Relaxed structures: Fm-3m TaN(100) on P63/mmc BN(0001)

5 cells of TaN(100) on 9 of BN(0001), with [001] along [1-100]; the film is strained by +2.6% and −1.2% in the plane and +0.0% along its normal. The learned potential PET-MAD placed the film on the substrate, for up to three pairs of terminations. DFT then relaxed up to 6 Å on each side of the interface, with the rest of the substrate held and the rest of the film rigid, and the same atoms of each slab alone.

The interface (54 B, 84 N and 30 Ta atoms), relaxed in r2SCAN+rVV10:
168
Lattice="0 4.3341 0 -11.2603 -2.1671 0 0 0 44.8" pbc="T T F"
N -9.993 -1.444 6.766
B -11.244 -0.722 6.766
B -8.741 -0.722 6.766
B -6.239 -0.722 6.766
N -11.244 0.723 6.766
N -8.742 0.723 6.766
N -6.239 0.723 6.766
N -3.737 0.723 6.766
N -1.235 0.723 6.766
B -9.992 1.445 6.766
B -7.49 1.445 6.766
B -4.988 1.445 6.766
B -2.486 1.445 6.766
N -7.49 2.89 6.766
N -4.988 2.89 6.766
N -2.486 2.89 6.766
B -3.737 3.612 6.766
B -1.234 3.612 6.766
B -10.019 -1.454 10.089
N -8.768 -0.732 10.089
N -6.266 -0.732 10.089
B -8.768 0.713 10.089
B -6.265 0.713 10.089
B -3.763 0.713 10.089
B -1.261 0.713 10.089
N -10.019 1.436 10.089
N -7.517 1.436 10.089
N -5.014 1.436 10.089
N -2.512 1.436 10.089
N -0.01 1.436 10.089
B -7.516 2.88 10.089
B -5.014 2.88 10.089
B -2.512 2.88 10.089
B -0.01 2.88 10.089
N -3.763 3.603 10.089
N -1.261 3.603 10.089
N -10.009 -1.445 13.458
N -7.507 -1.445 13.458
B -8.758 -0.722 13.458
B -6.256 -0.722 13.458
B -3.753 -0.722 13.458
N -8.758 0.722 13.458
N -6.256 0.722 13.458
N -3.753 0.722 13.458
N -1.251 0.722 13.458
B -10.009 1.445 13.458
B -7.507 1.445 13.458
B -5.005 1.445 13.458
B -2.502 1.445 13.458
B 0 1.445 13.458
N -5.005 2.889 13.458
N -2.502 2.889 13.458
N 0 2.889 13.458
B -1.251 3.612 13.458
B -10.009 -1.445 16.694
B -7.507 -1.445 16.694
N -8.758 -0.722 16.694
N -6.256 -0.722 16.694
N -3.753 -0.722 16.694
B -8.758 0.722 16.694
B -6.256 0.722 16.694
B -3.753 0.722 16.694
B -1.251 0.722 16.694
N -10.009 1.445 16.694
N -7.507 1.445 16.694
N -5.005 1.445 16.694
N -2.502 1.445 16.694
N 0 1.445 16.694
B -5.005 2.889 16.694
B -2.502 2.889 16.694
B 0 2.889 16.694
N -1.251 3.612 16.694
N -10.029 -1.492 19.939
N -1.272 0.669 19.933
B -10.028 1.397 19.943
B -2.521 1.395 19.947
B -0.022 1.394 19.932
N -2.523 2.84 19.946
N -0.017 2.839 19.929
B -1.27 3.558 19.933
B -8.776 -0.773 19.96
B -6.274 -0.77 19.982
N -8.778 0.671 19.956
N -6.277 0.674 19.99
N -3.771 0.67 19.962
B -7.529 1.395 19.974
B -5.022 1.392 19.979
N -7.524 2.84 19.98
N -5.027 2.836 19.977
B -3.776 3.56 19.965
B -10.036 -1.533 23.111
N -10.037 1.359 23.057
N -0.03 1.361 23.127
B -0.027 2.808 23.139
N -3.803 3.526 23.142
N -8.784 -0.806 23.19
B -3.803 0.633 23.184
B -1.287 0.646 23.201
N -2.549 1.361 23.181
B -2.55 2.808 23.188
N -1.287 3.529 23.237
B -8.805 0.636 23.252
N -5.054 1.36 23.264
B -5.036 2.801 23.33
B -6.288 0.648 23.497
N -7.565 1.36 23.524
B -7.56 2.815 23.462
N -6.284 -0.808 23.575
N -10.245 1.304 26.005
N -1.276 1.299 26.003
N -8.209 -0.862 26.077
N -5.752 1.309 26.159
N -3.599 3.468 26.176
Ta -5.997 -0.862 26.347
Ta -10.387 -0.862 26.391
Ta -8.027 1.304 26.357
Ta -3.406 1.304 26.401
Ta -1.144 3.467 26.397
Ta -7.994 -0.876 28.321
Ta -10.413 1.296 28.279
Ta -6.031 1.291 28.348
Ta -1.52 1.295 28.325
Ta -3.505 3.462 28.357
N -10.335 -0.872 28.465
N -5.719 -0.875 28.495
N -8.247 1.289 28.497
N -3.767 1.294 28.492
N -1.308 3.463 28.558
N -8.015 -0.875 30.533
N -10.247 1.293 30.494
N -5.808 1.296 30.527
N -1.324 1.298 30.52
N -3.466 3.461 30.542
Ta -8.034 1.295 30.726
Ta -10.291 -0.874 30.755
Ta -5.713 -0.871 30.751
Ta -3.575 1.295 30.754
Ta -1.185 3.464 30.773
Ta -8.397 -0.884 32.729
Ta -10.649 1.283 32.729
Ta -6.145 1.283 32.729
Ta -1.641 1.283 32.729
Ta -3.893 3.45 32.729
N -10.673 -0.884 32.909
N -6.169 -0.884 32.909
N -8.421 1.284 32.909
N -3.917 1.284 32.909
N -1.665 3.451 32.909
N -8.27 -0.875 34.922
N -10.522 1.292 34.922
N -6.018 1.292 34.922
N -1.514 1.292 34.922
N -3.766 3.459 34.922
Ta -10.524 -0.876 35.159
Ta -6.019 -0.876 35.159
Ta -8.271 1.291 35.159
Ta -3.767 1.292 35.159
Ta -1.515 3.459 35.159
Ta -8.445 -0.885 37.077
Ta -10.697 1.282 37.077
Ta -6.193 1.282 37.077
Ta -1.689 1.282 37.077
Ta -3.941 3.449 37.077
N -10.694 -0.884 37.43
N -6.19 -0.884 37.43
N -8.442 1.283 37.43
N -3.938 1.283 37.43
N -1.686 3.45 37.43

The strained slab of Fm-3m TaN(100) alone (30 N and 30 Ta atoms), relaxed in r2SCAN+rVV10:
60
Lattice="0 4.3341 0 -11.2603 -2.1671 0 0 0 25.6" pbc="T T F"
N -8.058 -1.046 6.884
N -5.865 1.121 7.02
N -10.234 1.12 7.052
N -1.321 1.12 7.263
N -3.54 3.286 7.279
Ta -8.04 1.121 7.443
Ta -10.106 -1.045 7.466
Ta -6.002 -1.047 7.454
Ta -3.766 1.118 7.498
Ta -1.095 3.289 7.506
Ta -8.071 -1.049 9.335
Ta -10.468 1.119 9.401
Ta -5.685 1.119 9.403
N -8.05 1.119 9.539
Ta -1.223 1.113 9.456
Ta -3.723 3.282 9.459
N -10.249 -1.047 9.605
N -5.91 -1.049 9.596
N -3.411 1.115 9.609
N -1.464 3.28 9.602
N -8.007 -1.049 11.537
N -10.296 1.124 11.607
N -5.722 1.119 11.594
N -1.193 1.118 11.64
N -3.539 3.284 11.639
Ta -10.174 -1.045 11.871
Ta -5.791 -1.046 11.854
Ta -7.98 1.117 11.868
Ta -3.434 1.119 11.853
Ta -1.273 3.285 11.871
Ta -8.374 -1.056 13.832
Ta -10.626 1.111 13.832
Ta -6.122 1.111 13.832
Ta -1.618 1.111 13.832
Ta -3.87 3.278 13.832
N -10.649 -1.055 14.013
N -6.145 -1.055 14.013
N -8.397 1.112 14.013
N -3.893 1.112 14.013
N -1.641 3.279 14.013
N -8.246 -1.047 16.026
N -10.499 1.12 16.026
N -5.995 1.12 16.026
N -1.49 1.12 16.026
N -3.742 3.287 16.026
Ta -10.5 -1.047 16.262
Ta -5.996 -1.047 16.262
Ta -8.248 1.12 16.262
Ta -3.744 1.12 16.262
Ta -1.492 3.287 16.262
Ta -8.422 -1.057 18.181
Ta -10.674 1.11 18.181
Ta -6.17 1.11 18.181
Ta -1.666 1.11 18.181
Ta -3.918 3.277 18.181
N -10.671 -1.056 18.534
N -6.167 -1.056 18.534
N -8.418 1.111 18.534
N -3.914 1.111 18.534
N -1.662 3.279 18.534
